Relaxed point defects in ScSe2 (C2/m)

Each is one defect in a periodic cell, named by the atoms that it adds and removes. Nearby atoms may have rearranged, and its site needn't be the most stable one. Unless it was free, the lattice is the bulk crystal's, which may come from another functional.

As in place of one Se atom (AsSc16Se31, charge +1), loosely relaxed in r2SCAN:
48
Lattice="0.9087 7.7821 -5.2898 0.9087 -7.7821 -5.2898 -14.2571 0 -0.035" pbc="T T T"
Sc -10.184 0 -9.531
Se -8.334 -1.972 -9.19
Se -8.334 1.976 -9.192
Se -1.229 -0.001 -9.1
Se -4.986 -0.005 -9.042
As -6.71 0.001 -6.862
Se -10.404 -3.906 -6.825
Se -10.167 0.001 -6.782
Se -10.403 3.907 -6.824
Se -3.196 -1.978 -6.724
Se -3.196 1.979 -6.723
Sc -8.543 -5.831 -6.461
Sc -8.476 -2.098 -6.465
Sc -8.476 2.101 -6.473
Sc -8.541 5.833 -6.455
Se 0.515 -5.867 -6.408
Se -6.568 -3.966 -6.447
Sc -1.35 -3.912 -6.374
Se 0.536 -1.945 -6.418
Sc -1.346 0.002 -6.368
Se 0.536 1.949 -6.423
Sc -1.35 3.912 -6.375
Se -6.568 3.97 -6.446
Se 0.515 5.872 -6.405
Se -5.759 -0.003 -4.689
Se -12.977 -5.832 -4.204
Sc -11.08 -3.878 -4.223
Se -5.859 -3.902 -4.189
Se -12.939 -1.912 -4.223
Sc -11.014 0.001 -4.235
Se -12.938 1.911 -4.228
Sc -11.078 3.88 -4.222
Se -5.86 3.895 -4.189
Se -12.976 5.829 -4.201
Sc -3.927 -5.78 -4.116
Sc -3.944 -1.974 -4.146
Sc -3.946 1.971 -4.148
Sc -3.925 5.775 -4.114
Se -9.149 -1.957 -3.853
Se -9.146 1.958 -3.856
Se -2.059 -3.887 -3.793
Se -2.119 -0.002 -3.793
Se -2.06 3.884 -3.793
Se -11.284 0.001 -1.542
Se -4.19 -1.953 -1.448
Se -4.19 1.952 -1.449
Sc -2.326 0 -1.097
Se -7.547 0.003 -0.727

As in place of one Se atom (AsSc16Se31, charge +3), relaxed in r2SCAN:
48
Lattice="0.9087 7.7821 -5.2898 0.9087 -7.7821 -5.2898 -14.2571 0 -0.035" pbc="T T T"
Sc -10.506 0.223 -9.711
Se -4.984 0.073 -9.407
Se -1.198 0.116 -9.058
Se -8.38 1.846 -9.149
Se -12.218 2.173 -9.101
Se -8.56 -1.882 -8.913
As -9.832 -0.607 -7.119
Se -3.419 2.023 -6.793
Se -6.383 -4.291 -6.747
Se -10.196 -3.994 -6.681
Se -3.085 -1.987 -6.72
Se -12.163 -0.685 -6.666
Se -10.384 3.765 -6.705
Se -6.595 3.928 -6.589
Sc -8.473 -6.026 -6.443
Sc -1.376 -4.038 -6.392
Se -6.59 -0.098 -6.358
Sc -1.612 0.198 -6.418
Sc -8.352 2.007 -6.434
Sc -1.507 3.955 -6.417
Sc -8.607 5.756 -6.355
Se 0.638 -5.904 -6.082
Sc -8.044 -2.397 -6.052
Se 0.347 2.017 -6.135
Se -13.013 -2.094 -4.922
Se -5.987 -3.766 -4.462
Se -13.118 5.844 -4.455
Se -5.884 4.005 -4.337
Sc -4.03 -5.755 -4.202
Sc -11.051 -3.911 -4.157
Sc -3.96 -1.809 -4.187
Sc -3.979 2.043 -4.15
Sc -3.948 5.942 -4.153
Sc -11.246 -0.067 -4.074
Se -5.889 0.094 -4.102
Sc -11.243 3.802 -4.137
Se -9.355 1.802 -3.948
Se -13.136 1.891 -3.944
Se -2.174 -3.836 -3.824
Se -2.105 0.087 -3.823
Se -2.094 3.958 -3.775
Se -9.295 -1.918 -3.729
Se -4.201 -1.876 -1.461
Se -11.382 -0.119 -1.503
Se -4.065 1.893 -1.454
Se -0.385 -2.052 -1.423
Se -7.557 -0.198 -1.053
Sc -2.213 -0.102 -1.054

As in place of one Se atom (AsSc16Se31, atomic moments summing to 0.6 μB), relaxed in r2SCAN:
48
Lattice="0.9087 7.7821 -5.2898 0.9087 -7.7821 -5.2898 -14.2571 0 -0.035" pbc="T T T"
Sc -10.086 0 -9.46
Se -4.921 -0.004 -9.449
Se -8.234 -1.984 -9.135
Se -1.153 -0.002 -9.118
Se -8.234 1.982 -9.135
Se -10.428 -3.947 -6.811
Se -3.249 -1.953 -6.77
As -10.345 0.001 -6.804
Se -3.252 1.947 -6.772
Se -10.427 3.948 -6.811
Sc -8.53 -5.852 -6.451
Sc -8.59 -2.01 -6.461
Sc -8.588 2.013 -6.459
Sc -8.53 5.855 -6.452
Se 0.523 -5.837 -6.378
Se -6.622 -3.896 -6.447
Sc -1.366 -3.894 -6.408
Se 0.52 -1.94 -6.405
Se -6.744 0.003 -6.397
Sc -1.375 -0.002 -6.41
Se 0.515 1.943 -6.401
Se -6.622 3.904 -6.443
Sc -1.37 3.89 -6.409
Se 0.52 5.835 -6.383
Se -12.919 -5.862 -4.187
Sc -3.928 -5.839 -4.189
Sc -11.047 -3.895 -4.215
Se -5.82 -3.901 -4.223
Se -12.952 -1.952 -4.208
Sc -3.924 -1.962 -4.19
Sc -11.036 -0.001 -4.22
Se -5.834 -0.003 -4.231
Se -12.95 1.945 -4.207
Sc -3.924 1.96 -4.189
Sc -11.047 3.894 -4.215
Se -5.822 3.894 -4.219
Sc -3.928 5.837 -4.189
Se -12.919 5.856 -4.194
Se -2.059 -3.895 -3.825
Se -9.175 -1.967 -3.847
Se -2.076 -0.002 -3.833
Se -9.175 1.964 -3.847
Se -2.06 3.891 -3.825
Se -4.153 -1.946 -1.483
Se -11.272 -0.001 -1.509
Se -4.151 1.943 -1.483
Se -7.505 0.004 -1.107
Sc -2.271 -0.002 -1.117

As in place of one Se atom (AsSc16Se31, charge +2, atomic moments summing to 0.6 μB), loosely relaxed in r2SCAN:
48
Lattice="0.9087 7.7821 -5.2898 0.9087 -7.7821 -5.2898 -14.2571 0 -0.035" pbc="T T T"
Sc -10.305 0.016 -9.629
Se -4.979 0.06 -9.455
Se -1.198 0.123 -9.104
Se -8.345 1.815 -9.105
Se -8.393 -1.956 -9.018
As -10.061 -0.513 -6.918
Se -3.386 2.059 -6.803
Se -6.431 -4.268 -6.651
Se -10.24 -4.032 -6.691
Se -3.067 -1.897 -6.737
Se -10.433 3.721 -6.733
Se 0.517 5.836 -6.591
Se -12.382 -0.742 -6.504
Sc -1.544 0.282 -6.458
Se -6.64 3.84 -6.494
Sc -8.485 -6.05 -6.4
Sc -1.426 -3.985 -6.393
Se -6.649 -0.128 -6.396
Sc -8.459 1.924 -6.388
Sc -1.493 4.036 -6.407
Se 0.557 -5.8 -6.278
Se 0.386 2.14 -6.253
Sc -8.613 5.704 -6.333
Sc -8.166 -2.373 -6.121
Se -13.028 -2.16 -4.705
Se -5.958 -3.751 -4.376
Se -5.848 3.986 -4.275
Se -13.075 5.799 -4.344
Sc -4.051 -5.743 -4.221
Sc -3.945 -1.816 -4.201
Se -5.871 0.083 -4.164
Sc -3.975 2.039 -4.176
Sc -3.949 5.94 -4.172
Sc -11.044 -3.967 -4.147
Sc -11.171 -0.044 -4.136
Se -13.06 1.94 -4.076
Sc -11.127 3.854 -4.124
Se -13.047 -5.793 -4.03
Se -2.076 0.093 -3.856
Se -9.281 1.827 -3.864
Se -2.161 -3.837 -3.824
Se -2.091 3.966 -3.786
Se -9.278 -1.98 -3.732
Se -4.218 -1.83 -1.489
Se -11.368 -0.126 -1.518
Se -4.133 1.952 -1.486
Se -7.554 -0.225 -1.101
Sc -2.248 0.006 -1.113

As in place of one Se atom (AsSc16Se31, charge -1), relaxed in r2SCAN:
48
Lattice="0.9087 7.7821 -5.2898 0.9087 -7.7821 -5.2898 -14.2571 0 -0.035" pbc="T T T"
Sc -10.1 -0.107 -9.649
Sc -3.192 1.884 -9.27
Sc -3.156 -1.94 -9.225
Se -1.273 -0.002 -8.997
Se -5.086 -0.034 -8.717
Se -10.365 -3.879 -6.965
Se -10.328 3.985 -6.965
Se -10.26 0.041 -6.926
As -6.528 0.042 -6.765
Se -3.297 -5.749 -6.613
Sc -8.468 -1.978 -6.637
Sc -8.446 2.081 -6.645
Se -3.203 2.072 -6.583
Se -6.558 -3.86 -6.462
Se -3.164 -1.922 -6.547
Se -6.544 3.988 -6.455
Se 0.493 -5.76 -6.377
Se 0.527 -1.822 -6.438
Se 0.505 2.103 -6.396
Se 0.476 6.003 -6.439
Sc -1.35 0.133 -6.252
Sc -1.35 -3.797 -6.231
Sc -1.388 4.059 -6.243
Se -5.676 -0.034 -4.511
Sc -11.003 -4.004 -4.357
Sc -10.994 -0.106 -4.36
Sc -11.008 3.774 -4.364
Se -12.905 -2.054 -4.261
Se -12.911 5.722 -4.282
Se -12.91 -5.956 -4.209
Se -5.882 -3.897 -4.201
Se -12.913 1.817 -4.227
Se -5.87 3.846 -4.195
Se -9.149 1.906 -4.076
Se -9.164 -5.884 -4.031
Se -9.142 -2.02 -4.04
Sc -3.95 -1.979 -4.014
Sc -3.948 1.931 -4.028
Se -9.165 5.757 -4.025
Se -2.131 -3.975 -3.665
Se -2.071 -0.012 -3.683
Se -2.116 3.928 -3.666
Se -11.296 0.045 -1.659
Se -4.221 -1.869 -1.304
Sc -9.294 -1.778 -1.333
Sc -9.325 1.901 -1.347
Se -7.599 0.087 -1.241
Sc -2.362 0.121 -0.986

One Se vacancy (Sc16Se31), relaxed in r2SCAN:
47
Lattice="0.9087 7.7821 -5.2898 0.9087 -7.7821 -5.2898 -14.2571 0 -0.035" pbc="T T T"
Sc -10.07 0.001 -9.393
Se -4.932 0.012 -9.44
Se -1.138 0.01 -9.155
Se -8.216 -1.941 -9.029
Se -8.212 1.939 -9.031
Se -3.244 -1.96 -6.85
Se -3.242 1.957 -6.851
Se -10.229 -3.798 -6.673
Se -10.09 -0.01 -6.663
Se -10.224 3.772 -6.673
Se 0.504 -5.846 -6.374
Se -6.527 -3.943 -6.446
Sc -1.408 -3.917 -6.44
Se 0.497 -1.951 -6.383
Sc -1.398 -0.005 -6.442
Se 0.497 1.944 -6.371
Se -6.523 3.913 -6.444
Sc -1.408 3.909 -6.443
Se 0.503 5.842 -6.389
Sc -8.482 -5.858 -6.33
Sc -8.48 5.825 -6.33
Sc -8.232 -1.908 -6.217
Sc -8.21 1.859 -6.205
Se -6.197 0.005 -5.285
Sc -4.205 -1.867 -4.367
Sc -4.2 1.899 -4.364
Se -12.917 -5.847 -4.188
Sc -3.927 -5.83 -4.238
Se -5.89 -3.922 -4.167
Se -12.914 -1.945 -4.204
Se -12.915 1.945 -4.192
Se -5.892 3.946 -4.163
Se -12.919 5.848 -4.203
Sc -3.928 5.86 -4.24
Sc -11.011 -3.91 -4.123
Sc -11.016 0.001 -4.129
Sc -11.014 3.913 -4.132
Se -2.187 -3.772 -3.899
Se -2.333 0.011 -3.917
Se -2.192 3.796 -3.899
Se -9.175 -1.959 -3.721
Se -9.175 1.959 -3.722
Se -4.203 -1.938 -1.543
Se -4.203 1.936 -1.543
Se -11.269 -0.013 -1.423
Sc -2.34 -0.003 -1.187
Se -7.48 -0.013 -1.131

One Se vacancy (Sc16Se31, charge +2), relaxed in r2SCAN:
47
Lattice="0.9087 7.7821 -5.2898 0.9087 -7.7821 -5.2898 -14.2571 0 -0.035" pbc="T T T"
Sc -10.361 0.007 -9.709
Se -4.94 0.006 -9.467
Se -1.158 0.007 -9.124
Se -8.448 -1.809 -9.024
Se -8.443 1.821 -9.03
Se -3.273 -1.95 -6.797
Se -3.273 1.94 -6.799
Se -6.454 -4.111 -6.671
Se -10.278 -3.865 -6.715
Se -10.28 3.867 -6.715
Se -6.453 4.116 -6.661
Sc -1.403 -3.893 -6.428
Se 0.524 -1.943 -6.405
Se -6.744 0.001 -6.435
Sc -1.402 -0.007 -6.422
Se 0.523 1.931 -6.392
Sc -1.406 3.879 -6.43
Se 0.518 5.829 -6.369
Sc -8.474 -5.872 -6.338
Se 0.521 -5.845 -6.349
Sc -8.196 -2.242 -6.322
Sc -8.199 2.245 -6.331
Sc -8.474 5.874 -6.328
Se -5.87 -3.889 -4.387
Se -5.864 3.903 -4.379
Sc -3.923 -5.843 -4.191
Sc -11.091 -3.872 -4.162
Se -12.969 -1.932 -4.204
Sc -3.919 -1.927 -4.2
Se -5.85 0.008 -4.228
Se -12.973 1.936 -4.19
Sc -3.916 1.941 -4.203
Sc -11.096 3.878 -4.162
Sc -3.92 5.857 -4.187
Se -13.032 -5.785 -4.12
Sc -11.124 0.002 -4.051
Se -13.032 5.792 -4.141
Se -9.228 -1.877 -3.865
Se -9.229 1.885 -3.87
Se -2.081 -3.885 -3.835
Se -2.064 0.004 -3.833
Se -2.079 3.895 -3.834
Se -4.165 -1.945 -1.511
Se -11.314 -0.003 -1.522
Se -4.16 1.936 -1.513
Se -7.506 0.002 -1.136
Sc -2.31 -0.009 -1.133

One Se vacancy (Sc16Se31, charge -2), loosely relaxed in r2SCAN:
47
Lattice="0.9087 7.7821 -5.2898 0.9087 -7.7821 -5.2898 -14.2571 0 -0.035" pbc="T T T"
Sc -10.038 -0.101 -9.465
Se -4.91 -0.083 -9.416
Se -8.168 -2.039 -9.073
Se -1.122 -0.05 -9.109
Se -8.157 1.856 -9.065
Se -10.445 -3.831 -6.79
Se -3.218 -1.904 -6.804
Se -10.282 0.084 -6.769
Se -3.245 2.024 -6.799
Se -10.432 4.005 -6.79
Sc -8.532 -5.757 -6.432
Se 0.49 -5.763 -6.39
Se -6.667 -3.759 -6.414
Sc -1.391 -3.82 -6.388
Sc -8.631 -1.985 -6.426
Se 0.495 -1.855 -6.371
Sc -1.383 0.093 -6.407
Se 0.499 2.041 -6.391
Sc -8.611 2.169 -6.44
Se -6.658 3.994 -6.388
Sc -1.397 3.987 -6.391
Se 0.484 5.938 -6.383
Sc -8.532 5.963 -6.427
Se -5.866 -0.066 -4.846
Sc -4.11 1.747 -4.259
Se -12.855 -5.959 -4.214
Sc -3.908 -5.896 -4.187
Sc -10.974 -3.991 -4.179
Se -5.835 -3.988 -4.187
Se -12.845 -2.059 -4.193
Sc -4.126 -1.894 -4.243
Sc -10.945 -0.105 -4.173
Se -12.846 1.816 -4.214
Sc -10.977 3.8 -4.178
Se -5.825 3.823 -4.159
Se -12.853 5.726 -4.202
Sc -3.906 5.749 -4.175
Se -2.113 -3.875 -3.831
Se -9.081 -2.051 -3.805
Se -2.138 -0.063 -3.832
Se -9.068 1.855 -3.822
Se -2.102 3.765 -3.827
Se -4.194 -1.89 -1.477
Se -11.313 0.097 -1.499
Se -4.198 1.999 -1.492
Se -7.512 0.116 -1.098
Sc -2.328 0.08 -1.131

One Se vacancy (Sc16Se31, charge +3, atomic moments summing to 0.7 μB), relaxed in r2SCAN:
47
Lattice="0.9087 7.7821 -5.2898 0.9087 -7.7821 -5.2898 -14.2571 0 -0.035" pbc="T T T"
Sc -10.296 0.005 -9.656
Se -4.971 0 -9.448
Se -1.186 0.004 -9.137
Se -8.441 -1.829 -8.999
Se -8.435 1.837 -9.004
Se -3.269 -1.946 -6.798
Se -3.268 1.945 -6.799
Se -6.44 -4.13 -6.737
Se -10.264 -3.859 -6.688
Se -10.265 3.866 -6.687
Se -6.444 4.137 -6.727
Sc -1.425 -3.889 -6.44
Se 0.524 -1.938 -6.404
Se -6.741 0.003 -6.419
Sc -1.424 -0.001 -6.438
Se 0.524 1.939 -6.389
Sc -1.426 3.886 -6.441
Se 0.517 5.833 -6.365
Sc -8.466 -5.875 -6.322
Se 0.518 -5.834 -6.343
Sc -8.161 -2.26 -6.285
Sc -8.168 2.262 -6.294
Sc -8.464 5.884 -6.31
Se -5.911 -3.883 -4.444
Se -5.906 3.885 -4.438
Sc -3.954 -5.846 -4.199
Se -12.983 -1.942 -4.208
Sc -3.939 -1.926 -4.209
Se -5.875 0.004 -4.205
Se -12.987 1.939 -4.191
Sc -3.935 1.934 -4.209
Se -13.02 5.799 -4.152
Sc -3.952 5.851 -4.198
Se -13.022 -5.797 -4.129
Sc -11.072 -3.875 -4.134
Sc -11.077 3.876 -4.135
Sc -11.117 0 -4.019
Se -9.246 1.877 -3.854
Se -2.106 -3.889 -3.842
Se -9.245 -1.874 -3.848
Se -2.077 0.002 -3.845
Se -2.102 3.895 -3.842
Se -4.158 -1.941 -1.511
Se -11.328 0 -1.491
Se -4.156 1.94 -1.51
Se -7.488 0.007 -1.131
Sc -2.323 -0.003 -1.142

One Se vacancy (Sc16Se31), relaxed in HSE06:
47
Lattice="0.9087 7.7821 -5.2898 0.9087 -7.7821 -5.2898 -14.2571 0 -0.035" pbc="T T T"
Sc -10.075 0.003 -9.402
Se -4.935 0.009 -9.444
Se -1.151 0.01 -9.144
Se -8.228 -1.946 -9.024
Se -8.224 1.944 -9.021
Se -3.234 -1.961 -6.854
Se -3.229 1.956 -6.854
Se -10.217 -3.79 -6.673
Se -10.067 -0.01 -6.659
Se -10.212 3.763 -6.672
Se 0.507 -5.849 -6.372
Se -6.524 -3.945 -6.435
Sc -1.402 -3.91 -6.439
Se 0.507 -1.95 -6.381
Sc -1.394 -0.006 -6.434
Se 0.504 1.942 -6.37
Se -6.522 3.918 -6.434
Sc -1.401 3.905 -6.441
Se 0.509 5.844 -6.384
Sc -8.484 -5.857 -6.327
Sc -8.482 5.824 -6.33
Sc -8.228 -1.917 -6.216
Sc -8.206 1.87 -6.202
Se -6.21 0.001 -5.282
Sc -4.204 -1.867 -4.373
Sc -4.201 1.901 -4.37
Sc -3.927 5.855 -4.251
Se -12.925 -5.846 -4.193
Sc -3.927 -5.831 -4.249
Se -5.887 -3.92 -4.164
Se -12.921 -1.945 -4.206
Se -12.925 1.948 -4.195
Se -5.891 3.946 -4.161
Se -12.924 5.847 -4.205
Sc -11.015 -3.906 -4.126
Sc -11.023 0.004 -4.135
Sc -11.017 3.907 -4.134
Se -2.206 -3.765 -3.9
Se -2.344 0.012 -3.911
Se -2.204 3.783 -3.899
Se -9.184 -1.954 -3.73
Se -9.182 1.957 -3.727
Se -4.192 -1.948 -1.558
Se -4.189 1.946 -1.556
Se -11.263 -0.014 -1.425
Sc -2.344 -0.004 -1.17
Se -7.478 -0.012 -1.125

One interstitial Se atom (Sc16Se33, charge -2), relaxed in r2SCAN:
49
Lattice="0.9087 7.7821 -5.2898 0.9087 -7.7821 -5.2898 -14.2571 0 -0.035" pbc="T T T"
Sc -10.261 -0.127 -9.491
Se -5.337 1.393 -9.425
Se -1.237 -0.004 -9.159
Se -8.403 -2.048 -9.079
Se -8.511 1.884 -9.061
Se -3.349 -1.748 -6.833
Se -10.436 3.967 -6.756
Se -10.322 -3.992 -6.749
Se -10.493 0.03 -6.75
Se -3.25 2.167 -6.747
Sc -1.477 -3.704 -6.47
Se -6.716 0.079 -6.499
Sc -1.434 0.199 -6.461
Se 0.417 -5.624 -6.42
Se -6.6 -3.693 -6.398
Sc -8.618 -1.891 -6.407
Se 0.431 -1.76 -6.381
Sc -8.619 1.994 -6.378
Se 0.468 2.133 -6.382
Se -6.672 3.879 -6.394
Sc -1.39 4.077 -6.442
Sc -8.48 5.901 -6.374
Se 0.467 6.064 -6.349
Sc -8.238 -5.86 -6.213
Se -6.232 6.875 -4.835
Se -5.66 -0.04 -4.365
Se -13.049 -5.97 -4.218
Sc -11.205 -3.993 -4.237
Se -5.742 -3.66 -4.166
Se -12.991 -1.988 -4.193
Sc -3.721 -1.887 -4.185
Se -12.934 1.815 -4.185
Sc -3.786 1.906 -4.164
Se -5.726 3.698 -4.18
Sc -11.103 3.766 -4.168
Se -13.006 5.704 -4.153
Sc -3.81 5.66 -4.188
Sc -3.749 -5.659 -4.142
Sc -11.041 -0.094 -4.143
Se -9.281 -2.115 -3.855
Se -1.871 -3.822 -3.837
Se -1.891 0.016 -3.828
Se -9.168 1.881 -3.794
Se -1.912 3.863 -3.826
Se -7.488 -0.11 -1.754
Se -4.197 -1.785 -1.513
Se -4.246 2.122 -1.488
Se -11.206 0.082 -1.426
Sc -2.354 0.198 -1.153

One interstitial Se atom (Sc16Se33), loosely relaxed in r2SCAN:
49
Lattice="0.9087 7.7821 -5.2898 0.9087 -7.7821 -5.2898 -14.2571 0 -0.035" pbc="T T T"
Sc -10.346 -0.24 -9.58
Se -4.742 -0.001 -9.596
Se -8.339 -2.088 -9.18
Se -1.066 0.024 -9.07
Se -7.878 0.789 -9.058
Se -10.386 -3.856 -6.806
Se -3.211 -1.88 -6.759
Se -10.456 0.046 -6.828
Se -3.243 2.012 -6.766
Se -10.444 3.97 -6.812
Sc -8.564 1.995 -6.582
Se -6.577 -3.815 -6.48
Sc -8.506 -1.872 -6.478
Sc -8.489 5.88 -6.466
Se 0.55 -5.764 -6.372
Sc -1.366 -3.826 -6.379
Se -6.625 0.089 -6.381
Sc -1.377 0.084 -6.395
Se 0.528 2.017 -6.382
Se -6.624 3.905 -6.371
Sc -1.363 3.952 -6.394
Sc -8.492 -5.789 -6.349
Se 0.514 -1.863 -6.304
Se 0.536 5.909 -6.289
Se -5.657 -3.832 -4.303
Sc -11.257 -3.664 -4.285
Se -12.831 -5.843 -4.202
Sc -3.826 -5.8 -4.164
Sc -3.848 -1.874 -4.159
Sc -11.059 0.112 -4.232
Se -13.018 1.941 -4.164
Sc -3.96 1.976 -4.168
Sc -11.069 3.782 -4.236
Sc -3.842 5.825 -4.16
Se -13.049 -1.762 -4.081
Se -5.789 -0.004 -4.143
Se -5.787 3.956 -4.136
Se -13.05 5.646 -4.069
Se -9.241 -1.775 -3.894
Se -9.145 1.968 -3.869
Se -8.795 -4.627 -3.767
Se -1.97 -3.845 -3.78
Se -2.023 0.073 -3.79
Se -2.021 3.882 -3.79
Se -4.111 -1.893 -1.466
Se -11.29 0.079 -1.514
Se -4.108 2.004 -1.455
Se -7.468 0.04 -1.198
Sc -2.27 0.073 -1.089

One interstitial Se atom (Sc16Se33), relaxed in HSE06:
49
Lattice="0.9087 7.7821 -5.2898 0.9087 -7.7821 -5.2898 -14.2571 0 -0.035" pbc="T T T"
Sc -10.336 -0.227 -9.58
Se -4.76 0.008 -9.594
Se -8.351 -2.086 -9.166
Se -1.08 0.029 -9.08
Se -7.881 0.785 -9.053
Se -10.378 -3.859 -6.807
Se -3.203 -1.885 -6.767
Se -10.439 0.032 -6.829
Se -3.23 2.008 -6.767
Se -10.428 3.96 -6.822
Sc -8.553 1.986 -6.561
Se -6.583 -3.828 -6.469
Sc -8.509 -1.884 -6.457
Sc -8.498 5.872 -6.45
Se 0.553 -5.769 -6.37
Sc -1.362 -3.828 -6.382
Se -6.625 0.084 -6.355
Sc -1.373 0.077 -6.395
Se 0.53 2.011 -6.387
Sc -1.365 3.949 -6.394
Sc -8.498 -5.795 -6.333
Se 0.52 -1.866 -6.315
Se -6.625 3.897 -6.346
Se 0.535 5.895 -6.305
Se -5.671 -3.825 -4.297
Sc -11.237 -3.652 -4.287
Se -12.823 -5.826 -4.211
Sc -3.837 -5.798 -4.174
Sc -3.849 -1.87 -4.175
Sc -11.06 0.123 -4.236
Se -13.027 1.952 -4.171
Sc -3.952 1.981 -4.174
Sc -11.067 3.786 -4.24
Sc -3.846 5.836 -4.175
Se -13.043 -1.753 -4.101
Se -5.789 0.004 -4.135
Se -5.789 3.959 -4.127
Se -13.05 5.658 -4.09
Se -9.25 -1.765 -3.879
Se -9.142 1.969 -3.86
Se -8.791 -4.637 -3.762
Se -1.989 -3.842 -3.791
Se -2.026 0.079 -3.797
Se -2.026 3.887 -3.797
Se -4.105 -1.889 -1.475
Se -11.283 0.066 -1.514
Se -4.107 2.003 -1.46
Se -7.482 0.036 -1.189
Sc -2.268 0.069 -1.092

One interstitial Se atom (Sc16Se33, charge -2), relaxed in HSE06:
49
Lattice="0.9087 7.7821 -5.2898 0.9087 -7.7821 -5.2898 -14.2571 0 -0.035" pbc="T T T"
Sc -10.271 -0.111 -9.493
Se -5.335 1.373 -9.43
Se -1.226 -0.005 -9.159
Se -8.416 -2.033 -9.079
Se -8.512 1.889 -9.061
Se -3.37 -1.747 -6.847
Se -3.276 2.179 -6.764
Se -10.413 3.961 -6.755
Se -10.284 -4.008 -6.745
Se -10.47 0.028 -6.744
Sc -1.507 -3.701 -6.478
Se -6.702 0.068 -6.472
Sc -1.471 0.199 -6.466
Sc -1.423 4.078 -6.452
Se 0.391 -5.631 -6.413
Se -6.584 -3.709 -6.386
Sc -8.6 -1.901 -6.399
Se 0.414 -1.758 -6.376
Sc -8.596 1.986 -6.371
Se 0.453 2.127 -6.37
Se -6.653 3.883 -6.372
Sc -8.478 5.888 -6.365
Se 0.439 6.065 -6.343
Sc -8.217 -5.873 -6.206
Se -6.226 6.877 -4.83
Se -5.65 -0.03 -4.351
Se -13.062 -5.955 -4.226
Sc -11.213 -3.988 -4.243
Se -5.719 -3.666 -4.178
Se -13.007 -1.982 -4.201
Sc -3.702 -1.89 -4.192
Se -12.949 1.833 -4.192
Sc -3.758 1.907 -4.17
Se -5.699 3.714 -4.185
Sc -11.106 3.774 -4.17
Se -13.012 5.719 -4.165
Sc -3.77 5.657 -4.195
Sc -3.737 -5.659 -4.148
Sc -11.058 -0.087 -4.147
Se -9.301 -2.107 -3.851
Se -1.858 -3.827 -3.837
Se -1.876 0.011 -3.827
Se -9.18 1.878 -3.788
Se -1.887 3.849 -3.823
Se -7.487 -0.144 -1.742
Se -4.22 -1.782 -1.525
Se -4.27 2.138 -1.502
Se -11.18 0.085 -1.421
Sc -2.397 0.202 -1.164

One interstitial Sc atom (Sc17Se32, charge +3), relaxed in r2SCAN:
49
Lattice="0.9087 7.7821 -5.2898 0.9087 -7.7821 -5.2898 -14.2571 0 -0.035" pbc="T T T"
Se -4.795 0.019 -9.575
Sc -10.206 -0.058 -9.47
Se -8.299 -1.957 -9.123
Se -1.057 -0.026 -9.121
Se -8.204 1.952 -9.062
Sc -5.764 1.95 -7.957
Se -3.323 1.946 -6.853
Se -10.433 -3.928 -6.766
Se -3.231 -1.964 -6.79
Se -10.472 -0.032 -6.79
Se -10.469 3.925 -6.79
Sc -8.569 -5.834 -6.481
Se 0.572 -5.836 -6.404
Se -6.646 -3.894 -6.447
Sc -1.308 -3.886 -6.443
Sc -8.617 -2.003 -6.446
Se 0.57 -1.949 -6.426
Sc -1.322 -0.066 -6.441
Sc -8.789 1.945 -6.355
Se 0.474 1.946 -6.416
Sc -1.324 3.956 -6.442
Se 0.571 5.84 -6.426
Sc -8.61 5.896 -6.446
Se -6.733 0.01 -6.346
Se -6.732 3.883 -6.339
Sc -3.643 -5.828 -4.266
Se -5.703 -3.895 -4.279
Se -12.913 -5.83 -4.203
Sc -11.115 -3.82 -4.181
Se -13.006 -1.935 -4.2
Sc -3.82 -1.882 -4.176
Sc -11.131 0.003 -4.181
Se -5.789 0.01 -4.179
Se -13.011 1.952 -4.215
Sc -11.132 3.904 -4.185
Se -5.788 3.889 -4.171
Se -13.008 5.84 -4.2
Sc -3.825 5.786 -4.177
Sc -3.868 1.953 -4.142
Se -2.006 0.045 -3.858
Se -2.006 3.861 -3.858
Se -1.962 -3.851 -3.832
Se -9.207 -1.919 -3.833
Se -9.203 1.956 -3.814
Se -4.139 -1.926 -1.5
Se -11.339 0.038 -1.475
Se -4.143 1.944 -1.521
Se -7.556 0.012 -1.164
Sc -2.215 -0.007 -1.149

One interstitial Sc atom (Sc17Se32, charge +1), relaxed in r2SCAN:
49
Lattice="0.9087 7.7821 -5.2898 0.9087 -7.7821 -5.2898 -14.2571 0 -0.035" pbc="T T T"
Sc -10.189 -0.163 -9.497
Se -4.829 -0.099 -9.497
Se -8.257 -2.034 -9.129
Se -1.051 -0.139 -9.118
Se -8.215 1.884 -9.084
Sc -5.764 1.95 -7.954
Se -10.485 -3.804 -6.794
Se -3.271 -1.879 -6.797
Se -10.478 0.076 -6.817
Se -3.312 2.015 -6.829
Se -10.479 4.039 -6.796
Sc -8.583 -5.703 -6.479
Se -6.716 -3.735 -6.513
Se 0.531 -5.725 -6.393
Sc -1.334 -3.783 -6.427
Sc -8.644 -1.89 -6.445
Se 0.518 -1.82 -6.413
Sc -1.375 0.059 -6.437
Sc -8.767 2.059 -6.363
Se 0.457 2.06 -6.412
Se -6.7 3.999 -6.416
Sc -1.337 4.064 -6.419
Sc -8.604 5.998 -6.447
Se 0.535 5.972 -6.42
Se -6.78 0.153 -6.276
Sc -3.672 -5.942 -4.261
Se -5.659 -4.037 -4.345
Se -12.892 -5.943 -4.21
Sc -11.06 -3.942 -4.186
Se -12.955 -2.065 -4.21
Sc -3.793 -1.995 -4.176
Sc -11.103 -0.102 -4.198
Se -12.967 1.841 -4.23
Se -5.769 3.737 -4.221
Sc -11.086 3.797 -4.187
Se -12.971 5.71 -4.203
Sc -3.833 5.683 -4.176
Se -5.721 -0.148 -4.109
Sc -3.855 1.823 -4.147
Se -1.958 -3.96 -3.809
Se -9.165 -2.005 -3.825
Se -1.954 -0.079 -3.829
Se -9.185 1.858 -3.81
Se -1.996 3.779 -3.836
Se -4.18 -1.849 -1.493
Se -11.347 0.122 -1.501
Se -4.162 2.039 -1.524
Sc -2.259 0.102 -1.147
Se -7.578 0.162 -1.112
